Relaxed structures from a DFT study of these cases:
- a single Cu adatom on bare GaAs(110)
- a 2-atom Cu cluster on bare GaAs(110)
- a 3-atom Cu cluster on bare GaAs(110)
- a 4-atom Cu cluster on bare GaAs(110)
- a 5-atom Cu cluster on bare GaAs(110)
- a 6-atom Cu cluster on bare GaAs(110)

They can include metastable forms and reference structures, such as a clean host or a free molecule. Learned potentials proposed many of the starting structures, and made any amorphous part.

A clean slab (30 As and 30 Ga atoms), relaxed in r2SCAN+rVV10 with the first 24 atoms held:
60
Lattice="11.9803 0 0 0 11.2952 0 0 0 27" pbc="T T F"
As 1.997 1.584 2
As 5.99 1.584 2
As 9.984 1.584 2
As 1.997 7.231 2
As 5.99 7.231 2
As 9.984 7.231 2
Ga 0 0.396 2.671
Ga 3.993 0.396 2.671
Ga 7.987 0.396 2.671
Ga 0 6.044 2.671
Ga 3.993 6.044 2.671
Ga 7.987 6.044 2.671
Ga 1.997 2.787 4.159
Ga 5.99 2.787 4.159
Ga 9.984 2.787 4.159
As 0 4.21 4.239
As 3.993 4.21 4.239
As 7.987 4.21 4.239
Ga 1.997 8.434 4.159
Ga 5.99 8.434 4.159
Ga 9.984 8.434 4.159
As 0 9.858 4.239
As 3.993 9.858 4.239
As 7.987 9.858 4.239
As 1.997 1.432 6.231
As 5.99 1.432 6.231
As 9.984 1.432 6.231
Ga 0 5.645 6.233
Ga 3.993 5.645 6.233
Ga 7.987 5.645 6.233
As 1.997 7.08 6.231
As 5.99 7.08 6.231
As 9.984 7.08 6.231
Ga 0 11.293 6.233
Ga 3.993 11.293 6.233
Ga 7.987 11.293 6.233
As 0 4.21 8.227
As 3.993 4.21 8.227
As 7.987 4.21 8.227
As 0 9.858 8.227
As 3.993 9.858 8.227
As 7.987 9.858 8.227
Ga 1.997 2.787 8.303
Ga 5.99 2.787 8.303
Ga 9.984 2.787 8.303
Ga 1.997 8.435 8.303
Ga 5.99 8.435 8.303
Ga 9.984 8.435 8.303
Ga 0 0.4 9.792
Ga 3.993 0.4 9.792
Ga 7.987 0.4 9.792
Ga 0 6.047 9.792
Ga 3.993 6.047 9.792
Ga 7.987 6.047 9.792
As 1.997 1.587 10.462
As 5.99 1.587 10.462
As 9.984 1.587 10.462
As 1.997 7.234 10.462
As 5.99 7.234 10.462
As 9.984 7.234 10.462

A slab (30 As, 1 Cu and 30 Ga atoms, net moment 1 μB), relaxed in r2SCAN+rVV10 with the first 24 atoms held:
61
Lattice="11.9803 0 0 0 11.2952 0 0 0 27" pbc="T T F"
As 1.997 1.584 2
As 5.99 1.584 2
As 9.984 1.584 2
As 1.997 7.231 2
As 5.99 7.231 2
As 9.984 7.231 2
Ga 0 0.396 2.671
Ga 3.993 0.396 2.671
Ga 7.987 0.396 2.671
Ga 0 6.044 2.671
Ga 3.993 6.044 2.671
Ga 7.987 6.044 2.671
Ga 1.997 2.787 4.159
Ga 5.99 2.787 4.159
Ga 9.984 2.787 4.159
As 0 4.21 4.238
As 3.993 4.21 4.238
As 7.987 4.21 4.238
Ga 1.997 8.434 4.159
Ga 5.99 8.434 4.159
Ga 9.984 8.434 4.159
As 0 9.858 4.238
As 3.993 9.858 4.238
As 7.987 9.858 4.238
Ga 0.015 0.003 6.238
Ga 3.989 0.003 6.239
Ga 7.992 0.053 6.201
As 5.977 1.444 6.237
As 10.009 1.445 6.237
Ga 0.015 5.628 6.246
Ga 3.99 5.627 6.246
Ga 7.993 5.622 6.233
As 5.992 7.045 6.204
As 9.996 7.045 6.203
As 2.003 7.077 6.238
As 2.002 1.462 6.256
As 7.989 4.134 8.199
Ga 6.013 8.454 8.211
Ga 9.964 8.456 8.208
As 4.006 9.869 8.24
As 7.989 9.891 8.162
As 11.973 9.871 8.24
As 4.023 4.234 8.278
As 11.95 4.243 8.282
Ga 1.998 8.464 8.286
Ga 5.988 2.719 8.364
Ga 9.989 2.718 8.365
Ga 1.997 2.826 8.351
Ga 7.978 5.95 9.744
Ga 4.008 0.404 9.832
Ga 11.96 0.405 9.835
Ga 0.016 6.111 9.833
Ga 3.972 6.105 9.828
Ga 7.983 0.08 10.182
As 6.079 7.271 10.418
As 9.884 7.268 10.413
As 6.017 1.531 10.505
As 9.952 1.528 10.509
As 1.995 1.576 10.474
As 1.994 7.328 10.5
Cu 8.01 8.972 10.642

A slab (30 As, 1 Cu and 30 Ga atoms, net moment 1 μB), relaxed in r2SCAN+rVV10 with the first 24 atoms held:
61
Lattice="11.9803 0 0 0 11.2952 0 0 0 27" pbc="T T F"
As 1.997 1.584 2
As 5.99 1.584 2
As 9.984 1.584 2
As 1.997 7.231 2
As 5.99 7.231 2
As 9.984 7.231 2
Ga 0 0.396 2.671
Ga 3.993 0.396 2.671
Ga 7.987 0.396 2.671
Ga 0 6.044 2.671
Ga 3.993 6.044 2.671
Ga 7.987 6.044 2.671
Ga 1.997 2.787 4.159
Ga 5.99 2.787 4.159
Ga 9.984 2.787 4.159
As 0 4.21 4.238
As 3.993 4.21 4.238
As 7.987 4.21 4.238
Ga 1.997 8.434 4.159
Ga 5.99 8.434 4.159
Ga 9.984 8.434 4.159
As 0 9.858 4.238
As 3.993 9.858 4.238
As 7.987 9.858 4.238
Ga 4.001 0.035 6.218
Ga 7.992 0 6.237
Ga 11.976 0.001 6.235
As 1.987 1.437 6.238
As 6.004 1.446 6.24
As 9.981 1.446 6.243
Ga 3.976 5.624 6.237
Ga 8.003 5.638 6.233
Ga 11.977 5.632 6.242
As 5.987 7.039 6.198
As 1.989 7.067 6.224
As 9.988 7.084 6.235
As 0.011 4.208 8.246
As 3.98 4.166 8.221
As 7.968 4.234 8.247
Ga 5.975 8.44 8.199
As 0.01 9.871 8.234
As 3.978 9.887 8.204
As 7.977 9.867 8.24
Ga 5.987 2.756 8.344
Ga 9.977 2.804 8.326
Ga 2.007 8.441 8.275
Ga 9.988 8.464 8.29
Ga 1.993 2.728 8.352
Ga 0.024 0.4 9.828
Ga 7.979 0.415 9.825
Ga 3.909 5.995 9.764
Ga 8.055 6.091 9.789
Ga 11.974 6.059 9.794
Ga 4.017 0.189 10.182
As 5.934 7.155 10.406
As 2.019 1.554 10.511
As 6.006 1.609 10.5
As 9.994 1.581 10.467
As 1.994 7.264 10.461
As 10.006 7.296 10.481
Cu 4.931 9.298 10.504

A slab (30 As, 1 Cu and 30 Ga atoms, net moment 1 μB), relaxed in r2SCAN+rVV10 with the first 24 atoms held:
61
Lattice="11.9803 0 0 0 11.2952 0 0 0 27" pbc="T T F"
As 1.997 1.584 2
As 5.99 1.584 2
As 9.984 1.584 2
As 1.997 7.231 2
As 5.99 7.231 2
As 9.984 7.231 2
Ga 0 0.396 2.671
Ga 3.993 0.396 2.671
Ga 7.987 0.396 2.671
Ga 0 6.044 2.671
Ga 3.993 6.044 2.671
Ga 7.987 6.044 2.671
Ga 1.997 2.787 4.159
Ga 5.99 2.787 4.159
Ga 9.984 2.787 4.159
As 0 4.21 4.238
As 3.993 4.21 4.238
As 7.987 4.21 4.238
Ga 1.997 8.434 4.159
Ga 5.99 8.434 4.159
Ga 9.984 8.434 4.159
As 0 9.858 4.238
As 3.993 9.858 4.238
As 7.987 9.858 4.238
As 1.996 1.43 6.239
As 5.985 1.399 6.205
As 9.988 1.399 6.205
Ga 0.009 5.649 6.238
Ga 3.982 5.649 6.238
Ga 7.986 5.708 6.195
As 5.968 7.094 6.238
As 10.004 7.094 6.238
Ga 0.008 11.276 6.245
Ga 3.983 11.276 6.245
Ga 7.986 11.27 6.233
As 1.996 7.108 6.256
Ga 6.012 2.805 8.212
Ga 9.961 2.805 8.213
As 4.005 4.222 8.24
As 7.987 4.245 8.154
As 11.969 4.222 8.24
As 7.987 9.785 8.198
Ga 1.997 2.819 8.285
Ga 1.996 8.474 8.35
As 4.022 9.886 8.277
As 11.952 9.886 8.276
Ga 5.987 8.37 8.365
Ga 9.986 8.371 8.364
Ga 7.989 0.3 9.751
Ga 0.021 0.46 9.825
Ga 3.972 0.46 9.826
Ga 4.011 6.055 9.831
Ga 11.964 6.054 9.83
Ga 7.988 5.741 10.181
As 6.079 1.613 10.421
As 9.895 1.616 10.422
As 1.997 1.682 10.499
As 1.997 7.227 10.475
As 6.016 7.184 10.508
As 9.958 7.184 10.507
Cu 7.975 3.329 10.567

A clean slab (30 As and 30 Ga atoms), relaxed in PBEsol with the first 24 atoms held:
60
Lattice="11.9803 0 0 0 11.2952 0 0 0 27" pbc="T T F"
As 1.997 1.584 2
As 5.99 1.584 2
As 9.984 1.584 2
As 1.997 7.231 2
As 5.99 7.231 2
As 9.984 7.231 2
Ga 0 0.396 2.671
Ga 3.993 0.396 2.671
Ga 7.987 0.396 2.671
Ga 0 6.044 2.671
Ga 3.993 6.044 2.671
Ga 7.987 6.044 2.671
Ga 1.997 2.787 4.159
Ga 5.99 2.787 4.159
Ga 9.984 2.787 4.159
As 0 4.21 4.239
As 3.993 4.21 4.239
As 7.987 4.21 4.239
Ga 1.997 8.434 4.159
Ga 5.99 8.434 4.159
Ga 9.984 8.434 4.159
As 0 9.858 4.239
As 3.993 9.858 4.239
As 7.987 9.858 4.239
Ga 0 0.001 6.235
Ga 3.993 0.001 6.235
Ga 7.987 0.001 6.235
As 1.997 1.437 6.235
As 5.99 1.437 6.235
As 9.984 1.437 6.235
Ga 0 5.648 6.235
Ga 3.993 5.648 6.235
Ga 7.987 5.648 6.235
As 1.997 7.084 6.235
As 5.99 7.084 6.235
As 9.984 7.084 6.235
As 0 4.211 8.232
As 3.993 4.211 8.232
As 7.987 4.211 8.232
As 0 9.859 8.232
As 3.993 9.859 8.232
As 7.987 9.859 8.232
Ga 1.997 2.784 8.313
Ga 5.99 2.784 8.313
Ga 9.984 2.784 8.313
Ga 1.997 8.431 8.313
Ga 5.99 8.431 8.313
Ga 9.984 8.431 8.313
Ga 0 0.413 9.788
Ga 3.993 0.413 9.788
Ga 7.987 0.413 9.788
Ga 0 6.06 9.788
Ga 3.993 6.06 9.788
Ga 7.987 6.06 9.788
As 1.997 1.599 10.482
As 5.99 1.599 10.482
As 9.984 1.599 10.482
As 1.997 7.246 10.482
As 5.99 7.246 10.482
As 9.984 7.246 10.482

A slab (30 As, 1 Cu and 30 Ga atoms, net moment 1 μB), relaxed in PBEsol with the first 24 atoms held:
61
Lattice="11.9803 0 0 0 11.2952 0 0 0 27" pbc="T T F"
As 1.997 1.584 2
As 5.99 1.584 2
As 9.984 1.584 2
As 1.997 7.231 2
As 5.99 7.231 2
As 9.984 7.231 2
Ga 0 0.396 2.671
Ga 3.993 0.396 2.671
Ga 7.987 0.396 2.671
Ga 0 6.044 2.671
Ga 3.993 6.044 2.671
Ga 7.987 6.044 2.671
Ga 1.997 2.787 4.159
Ga 5.99 2.787 4.159
Ga 9.984 2.787 4.159
As 0 4.21 4.238
As 3.993 4.21 4.238
As 7.987 4.21 4.238
Ga 1.997 8.434 4.159
Ga 5.99 8.434 4.159
Ga 9.984 8.434 4.159
As 0 9.858 4.238
As 3.993 9.858 4.238
As 7.987 9.858 4.238
Ga 4.003 0.048 6.212
Ga 7.995 0.002 6.24
Ga 11.975 0.007 6.236
As 1.987 1.446 6.246
As 6.01 1.456 6.249
Ga 3.976 5.622 6.243
Ga 8.007 5.638 6.239
Ga 11.977 5.633 6.246
As 5.989 7.038 6.199
As 1.99 7.07 6.228
As 9.99 7.089 6.24
As 9.981 1.456 6.251
As 3.98 4.162 8.232
Ga 5.975 8.43 8.208
As 0.013 9.874 8.235
As 3.977 9.891 8.202
As 7.976 9.864 8.243
Ga 9.975 2.807 8.342
As 0.011 4.212 8.258
As 7.962 4.239 8.261
Ga 2.008 8.438 8.281
Ga 9.991 8.464 8.298
Ga 1.989 2.724 8.368
Ga 5.987 2.747 8.367
Ga 0.019 0.41 9.824
Ga 7.976 0.417 9.823
Ga 3.907 6.015 9.76
Ga 0.001 6.083 9.795
Ga 8.064 6.12 9.784
Ga 4.008 0.192 10.172
As 5.932 7.17 10.437
As 2.017 1.558 10.537
As 6.001 1.601 10.533
As 9.989 1.59 10.488
As 2.004 7.295 10.482
As 10.015 7.324 10.504
Cu 4.92 9.296 10.467

A clean slab (30 As and 30 Ga atoms), relaxed in rev-vdW-DF2 with the first 24 atoms held:
60
Lattice="11.9803 0 0 0 11.2952 0 0 0 27" pbc="T T F"
As 1.997 1.584 2
As 5.99 1.584 2
As 9.984 1.584 2
As 1.997 7.231 2
As 5.99 7.231 2
As 9.984 7.231 2
Ga 0 0.396 2.671
Ga 3.993 0.396 2.671
Ga 7.987 0.396 2.671
Ga 0 6.044 2.671
Ga 3.993 6.044 2.671
Ga 7.987 6.044 2.671
Ga 1.997 2.787 4.159
Ga 5.99 2.787 4.159
Ga 9.984 2.787 4.159
As 0 4.21 4.239
As 3.993 4.21 4.239
As 7.987 4.21 4.239
Ga 1.997 8.434 4.159
Ga 5.99 8.434 4.159
Ga 9.984 8.434 4.159
As 0 9.858 4.239
As 3.993 9.858 4.239
As 7.987 9.858 4.239
As 1.997 1.443 6.277
As 5.99 1.443 6.277
As 9.984 1.443 6.277
Ga 0 5.636 6.275
Ga 3.993 5.636 6.275
Ga 7.987 5.636 6.275
As 1.997 7.091 6.277
As 5.99 7.091 6.277
As 9.984 7.091 6.277
Ga 0 11.283 6.275
Ga 3.993 11.283 6.275
Ga 7.987 11.283 6.275
As 0 4.217 8.305
As 3.993 4.217 8.305
As 7.987 4.217 8.305
As 0 9.864 8.305
As 3.993 9.864 8.305
As 7.987 9.864 8.305
Ga 1.997 2.766 8.401
Ga 5.99 2.766 8.401
Ga 9.984 2.766 8.401
Ga 1.997 8.414 8.401
Ga 5.99 8.414 8.401
Ga 9.984 8.414 8.401
Ga 0 0.391 9.934
Ga 3.993 0.391 9.934
Ga 7.987 0.391 9.934
Ga 0 6.038 9.934
Ga 3.993 6.038 9.934
Ga 7.987 6.038 9.934
As 1.997 1.613 10.623
As 5.99 1.613 10.623
As 9.984 1.613 10.623
As 1.997 7.261 10.623
As 5.99 7.261 10.623
As 9.984 7.261 10.623

A slab (30 As, 1 Cu and 30 Ga atoms, net moment 1 μB), relaxed in rev-vdW-DF2 with the first 24 atoms held:
61
Lattice="11.9803 0 0 0 11.2952 0 0 0 27" pbc="T T F"
As 1.997 1.584 2
As 5.99 1.584 2
As 9.984 1.584 2
As 1.997 7.231 2
As 5.99 7.231 2
As 9.984 7.231 2
Ga 0 0.396 2.671
Ga 3.993 0.396 2.671
Ga 7.987 0.396 2.671
Ga 0 6.044 2.671
Ga 3.993 6.044 2.671
Ga 7.987 6.044 2.671
Ga 1.997 2.787 4.159
Ga 5.99 2.787 4.159
Ga 9.984 2.787 4.159
As 0 4.21 4.238
As 3.993 4.21 4.238
As 7.987 4.21 4.238
Ga 1.997 8.434 4.159
Ga 5.99 8.434 4.159
Ga 9.984 8.434 4.159
As 0 9.858 4.238
As 3.993 9.858 4.238
As 7.987 9.858 4.238
As 5.989 7.055 6.246
Ga 4.001 0.02 6.263
As 1.989 1.447 6.283
As 6.005 1.456 6.286
As 9.981 1.456 6.288
Ga 3.977 5.62 6.275
Ga 8.005 5.633 6.273
Ga 11.978 5.628 6.282
As 1.991 7.085 6.273
As 9.99 7.1 6.283
Ga 7.992 11.282 6.282
Ga 11.976 11.287 6.276
As 0.011 4.218 8.322
As 3.978 4.168 8.29
As 7.967 4.237 8.319
Ga 5.967 8.419 8.31
As 0.016 9.881 8.315
As 3.985 9.91 8.315
As 7.97 9.875 8.326
Ga 1.99 2.709 8.444
Ga 5.984 2.734 8.441
Ga 9.979 2.786 8.421
Ga 2.018 8.429 8.375
Ga 9.988 8.454 8.388
Ga 3.902 5.98 9.899
Ga 8.076 6.076 9.926
Ga 11.979 6.056 9.935
Ga 0.021 0.396 9.971
Ga 7.975 0.412 9.972
Ga 4.012 0.203 10.338
As 9.992 1.615 10.628
As 5.939 7.149 10.564
As 2.001 7.296 10.62
As 10.014 7.333 10.641
As 2.014 1.598 10.672
As 6.006 1.655 10.667
Cu 4.936 9.305 10.688

A slab (30 As, 2 Cu and 30 Ga atoms), relaxed in r2SCAN+rVV10 with the first 24 atoms held:
62
Lattice="11.9803 0 0 0 11.2952 0 0 0 27" pbc="T T F"
As 1.997 1.584 2
As 5.99 1.584 2
As 9.984 1.584 2
As 1.997 7.231 2
As 5.99 7.231 2
As 9.984 7.231 2
Ga 0 0.396 2.671
Ga 3.993 0.396 2.671
Ga 7.987 0.396 2.671
Ga 0 6.044 2.671
Ga 3.993 6.044 2.671
Ga 7.987 6.044 2.671
Ga 1.997 2.787 4.159
Ga 5.99 2.787 4.159
Ga 9.984 2.787 4.159
As 0 4.21 4.238
As 3.993 4.21 4.238
As 7.987 4.21 4.238
Ga 1.997 8.434 4.159
Ga 5.99 8.434 4.159
Ga 9.984 8.434 4.159
As 0 9.858 4.238
As 3.993 9.858 4.238
As 7.987 9.858 4.238
Ga 0.002 0.01 6.234
Ga 3.994 0.01 6.234
Ga 7.988 0.032 6.202
As 1.998 1.449 6.244
As 5.986 1.451 6.24
As 9.991 1.451 6.24
Ga 0.004 5.625 6.245
Ga 3.992 5.625 6.244
Ga 7.989 5.618 6.245
As 5.989 7.05 6.213
As 9.988 7.05 6.212
As 1.998 7.068 6.236
Ga 6.039 8.491 8.199
Ga 9.938 8.491 8.198
As 4.005 9.872 8.23
As 11.972 9.873 8.23
As 7.988 9.953 8.174
Ga 1.997 2.797 8.333
As 4.023 4.199 8.258
As 7.987 4.17 8.255
As 11.951 4.202 8.261
Ga 1.997 8.472 8.267
Ga 6.008 2.698 8.392
Ga 9.967 2.698 8.392
Ga 4.011 0.393 9.843
Ga 11.961 0.393 9.844
Ga 7.986 6.019 9.787
Ga 0.083 6.061 9.79
Ga 3.908 6.056 9.789
Ga 7.985 11.258 10.315
As 5.978 7.212 10.382
As 9.992 7.215 10.383
As 6.029 1.496 10.532
As 9.944 1.494 10.535
As 1.996 1.572 10.473
As 1.997 7.324 10.486
Cu 6.824 9.272 11.1
Cu 9.139 9.271 11.102

A slab (30 As, 2 Cu and 30 Ga atoms), relaxed in r2SCAN+rVV10 with the first 24 atoms held:
62
Lattice="11.9803 0 0 0 11.2952 0 0 0 27" pbc="T T F"
As 1.997 1.584 2
As 5.99 1.584 2
As 9.984 1.584 2
As 1.997 7.231 2
As 5.99 7.231 2
As 9.984 7.231 2
Ga 0 0.396 2.671
Ga 3.993 0.396 2.671
Ga 7.987 0.396 2.671
Ga 0 6.044 2.671
Ga 3.993 6.044 2.671
Ga 7.987 6.044 2.671
Ga 1.997 2.787 4.159
Ga 5.99 2.787 4.159
Ga 9.984 2.787 4.159
As 0 4.21 4.238
As 3.993 4.21 4.238
As 7.987 4.21 4.238
Ga 1.997 8.434 4.159
Ga 5.99 8.434 4.159
Ga 9.984 8.434 4.159
As 0 9.858 4.238
As 3.993 9.858 4.238
As 7.987 9.858 4.238
As 2.004 1.402 6.229
As 5.985 1.402 6.229
As 9.985 1.37 6.187
Ga 0.053 5.684 6.194
Ga 3.994 5.677 6.237
Ga 7.935 5.683 6.194
As 2.007 7.138 6.263
As 5.981 7.138 6.264
As 9.985 7.085 6.253
Ga 0.01 11.247 6.273
Ga 3.994 11.246 6.267
Ga 7.979 11.247 6.273
Ga 9.984 2.85 8.12
As 0.024 4.263 8.153
As 3.993 4.257 8.23
As 7.961 4.261 8.154
Ga 2.014 2.807 8.252
Ga 5.97 2.806 8.252
As 3.994 9.828 8.297
Ga 1.97 8.39 8.43
Ga 6.018 8.391 8.43
Ga 9.985 8.423 8.439
As 8.003 9.891 8.362
As 11.966 9.892 8.362
Cu 9.965 5.935 8.52
Ga 3.993 0.43 9.791
Ga 0.03 0.561 9.839
Ga 7.957 0.56 9.838
Ga 3.993 6.044 9.891
Ga 0.124 5.545 10.317
Ga 7.859 5.541 10.325
As 9.983 1.853 10.402
As 2.041 1.705 10.472
As 5.945 1.705 10.472
As 1.964 7.148 10.553
As 6.022 7.149 10.555
Cu 9.981 4.354 10.74
As 9.984 6.98 10.66

A slab (30 As, 2 Cu and 30 Ga atoms), relaxed in PBEsol with the first 24 atoms held:
62
Lattice="11.9803 0 0 0 11.2952 0 0 0 27" pbc="T T F"
As 1.997 1.584 2
As 5.99 1.584 2
As 9.984 1.584 2
As 1.997 7.231 2
As 5.99 7.231 2
As 9.984 7.231 2
Ga 0 0.396 2.671
Ga 3.993 0.396 2.671
Ga 7.987 0.396 2.671
Ga 0 6.044 2.671
Ga 3.993 6.044 2.671
Ga 7.987 6.044 2.671
Ga 1.997 2.787 4.159
Ga 5.99 2.787 4.159
Ga 9.984 2.787 4.159
As 0 4.21 4.238
As 3.993 4.21 4.238
As 7.987 4.21 4.238
Ga 1.997 8.434 4.159
Ga 5.99 8.434 4.159
Ga 9.984 8.434 4.159
As 0 9.858 4.238
As 3.993 9.858 4.238
As 7.987 9.858 4.238
Ga 0.001 0.013 6.237
Ga 3.992 0.013 6.237
Ga 7.986 0.038 6.198
As 1.996 1.456 6.249
As 5.982 1.459 6.246
As 9.99 1.459 6.247
Ga 0.002 5.628 6.247
Ga 3.99 5.628 6.247
Ga 7.986 5.62 6.249
As 1.996 7.072 6.24
As 5.987 7.055 6.217
As 9.985 7.055 6.218
Ga 6.041 8.486 8.218
Ga 9.932 8.486 8.217
As 4.007 9.872 8.234
As 11.967 9.872 8.234
As 7.987 9.962 8.181
Ga 1.996 2.796 8.347
As 4.025 4.201 8.264
As 7.986 4.168 8.262
As 11.948 4.2 8.264
Ga 1.997 8.472 8.273
Ga 6.005 2.692 8.409
Ga 9.968 2.692 8.409
Ga 4.01 0.396 9.844
Ga 11.963 0.396 9.844
Ga 7.987 6.038 9.78
Ga 0.096 6.077 9.777
Ga 3.898 6.078 9.778
Ga 7.987 11.281 10.303
As 5.975 7.219 10.41
As 9.999 7.218 10.41
As 1.997 1.581 10.495
As 1.997 7.352 10.505
As 6.027 1.5 10.564
As 9.946 1.501 10.564
Cu 6.826 9.287 11.029
Cu 9.149 9.287 11.029

A slab (30 As, 2 Cu and 30 Ga atoms), relaxed in rev-vdW-DF2 with the first 24 atoms held:
62
Lattice="11.9803 0 0 0 11.2952 0 0 0 27" pbc="T T F"
As 1.997 1.584 2
As 5.99 1.584 2
As 9.984 1.584 2
As 1.997 7.231 2
As 5.99 7.231 2
As 9.984 7.231 2
Ga 0 0.396 2.671
Ga 3.993 0.396 2.671
Ga 7.987 0.396 2.671
Ga 0 6.044 2.671
Ga 3.993 6.044 2.671
Ga 7.987 6.044 2.671
Ga 1.997 2.787 4.159
Ga 5.99 2.787 4.159
Ga 9.984 2.787 4.159
As 0 4.21 4.238
As 3.993 4.21 4.238
As 7.987 4.21 4.238
Ga 1.997 8.434 4.159
Ga 5.99 8.434 4.159
Ga 9.984 8.434 4.159
As 0 9.858 4.238
As 3.993 9.858 4.238
As 7.987 9.858 4.238
Ga -0.001 -0.001 6.276
Ga 3.994 -0.001 6.276
Ga 7.987 0.012 6.252
As 1.996 1.457 6.287
As 5.986 1.46 6.284
As 9.988 1.46 6.284
Ga 0.003 5.62 6.283
Ga 3.99 5.621 6.283
Ga 7.987 5.614 6.282
As 1.996 7.083 6.282
As 5.987 7.066 6.259
As 9.986 7.066 6.259
As 4.024 4.201 8.328
As 7.987 4.174 8.322
As 11.95 4.201 8.328
Ga 6.043 8.474 8.304
Ga 9.931 8.474 8.303
As 4.008 9.883 8.314
As 11.966 9.883 8.314
As 7.987 9.971 8.286
Ga 1.997 2.776 8.426
Ga 1.997 8.461 8.362
Ga 6.008 2.678 8.486
Ga 9.965 2.678 8.486
Ga 0.101 6.043 9.921
Ga 3.892 6.043 9.921
Ga 7.987 6.003 9.922
Ga 4.013 0.389 9.989
Ga 11.961 0.389 9.989
As 5.972 7.216 10.534
As 10.002 7.217 10.534
Ga 7.987 11.272 10.462
As 1.997 1.606 10.635
As 1.997 7.36 10.643
As 6.032 1.538 10.693
As 9.942 1.538 10.693
Cu 6.812 9.285 11.277
Cu 9.16 9.285 11.278

A slab (30 As, 2 Cu and 30 Ga atoms), relaxed in PBEsol with the first 24 atoms held:
62
Lattice="11.9803 0 0 0 11.2952 0 0 0 27" pbc="T T F"
As 1.997 1.584 2
As 5.99 1.584 2
As 9.984 1.584 2
As 1.997 7.231 2
As 5.99 7.231 2
As 9.984 7.231 2
Ga 0 0.396 2.671
Ga 3.993 0.396 2.671
Ga 7.987 0.396 2.671
Ga 0 6.044 2.671
Ga 3.993 6.044 2.671
Ga 7.987 6.044 2.671
Ga 1.997 2.787 4.159
Ga 5.99 2.787 4.159
Ga 9.984 2.787 4.159
As 0 4.21 4.238
As 3.993 4.21 4.238
As 7.987 4.21 4.238
Ga 1.997 8.434 4.159
Ga 5.99 8.434 4.159
Ga 9.984 8.434 4.159
As 0 9.858 4.238
As 3.993 9.858 4.238
As 7.987 9.858 4.238
As 9.998 1.338 6.146
As 1.997 1.426 6.242
As 5.988 1.392 6.211
Ga 0.002 5.692 6.218
Ga 3.996 5.674 6.236
Ga 7.97 5.695 6.215
Ga 3.986 11.275 6.244
As 1.999 7.126 6.261
As 5.983 7.13 6.258
As 9.979 7.107 6.251
Ga 0.03 11.24 6.265
Ga 7.977 11.235 6.267
Ga 9.926 2.778 8.072
Ga 5.996 2.798 8.219
As 4.002 4.243 8.231
As 11.969 4.233 8.196
As 7.96 4.25 8.174
Ga 2.006 2.817 8.288
As 4.033 9.871 8.265
As 8.022 9.85 8.317
As 11.932 9.867 8.317
Ga 9.973 8.307 8.431
Ga 6.022 8.378 8.429
Ga 1.999 8.48 8.368
Ga 0.026 0.528 9.772
Ga 3.961 0.461 9.778
Ga 8.017 0.504 9.774
Cu 7.928 6.032 9.797
Ga 4.059 6.092 9.818
Cu 9.911 4.621 9.893
Ga 0.075 6.066 9.856
As 6.003 1.668 10.447
As 9.99 1.813 10.381
As 2.011 1.695 10.499
As 2.048 7.247 10.509
As 9.961 7.05 10.587
As 6.048 7.188 10.564
Ga 7.55 4.085 11.157

A slab (30 As, 2 Cu and 30 Ga atoms), relaxed in rev-vdW-DF2 with the first 24 atoms held:
62
Lattice="11.9803 0 0 0 11.2952 0 0 0 27" pbc="T T F"
As 1.997 1.584 2
As 5.99 1.584 2
As 9.984 1.584 2
As 1.997 7.231 2
As 5.99 7.231 2
As 9.984 7.231 2
Ga 0 0.396 2.671
Ga 3.993 0.396 2.671
Ga 7.987 0.396 2.671
Ga 0 6.044 2.671
Ga 3.993 6.044 2.671
Ga 7.987 6.044 2.671
Ga 1.997 2.787 4.159
Ga 5.99 2.787 4.159
Ga 9.984 2.787 4.159
As 0 4.21 4.238
As 3.993 4.21 4.238
As 7.987 4.21 4.238
Ga 1.997 8.434 4.159
Ga 5.99 8.434 4.159
Ga 9.984 8.434 4.159
As 0 9.858 4.238
As 3.993 9.858 4.238
As 7.987 9.858 4.238
As 9.998 1.355 6.193
As 1.996 1.437 6.282
As 5.989 1.405 6.254
Ga 0.004 5.677 6.258
Ga 3.997 5.664 6.273
Ga 7.973 5.67 6.265
As 2 7.131 6.3
As 5.988 7.132 6.295
As 9.979 7.111 6.292
Ga 0.03 11.232 6.302
Ga 7.979 11.231 6.301
Ga 3.986 11.269 6.278
Ga 9.927 2.781 8.163
Ga 5.992 2.785 8.311
As 11.97 4.247 8.278
As 4.004 4.258 8.309
As 7.954 4.255 8.273
As 4.028 9.875 8.324
Ga 2.004 2.812 8.371
Ga 1.998 8.461 8.45
As 8.025 9.855 8.381
As 11.93 9.868 8.384
Ga 9.971 8.287 8.515
Ga 6.021 8.372 8.499
Ga 3.958 0.428 9.918
Ga 0.036 0.505 9.908
Ga 8.006 0.481 9.91
Cu 7.929 6.057 9.893
Ga 0.078 6.041 10.007
Ga 4.064 6.084 9.962
Cu 9.859 4.558 10.157
As 9.994 1.811 10.504
As 2.016 1.711 10.631
As 5.99 1.667 10.58
As 2.049 7.269 10.65
As 9.969 7.071 10.732
As 6.047 7.238 10.692
Ga 7.509 4.197 11.41
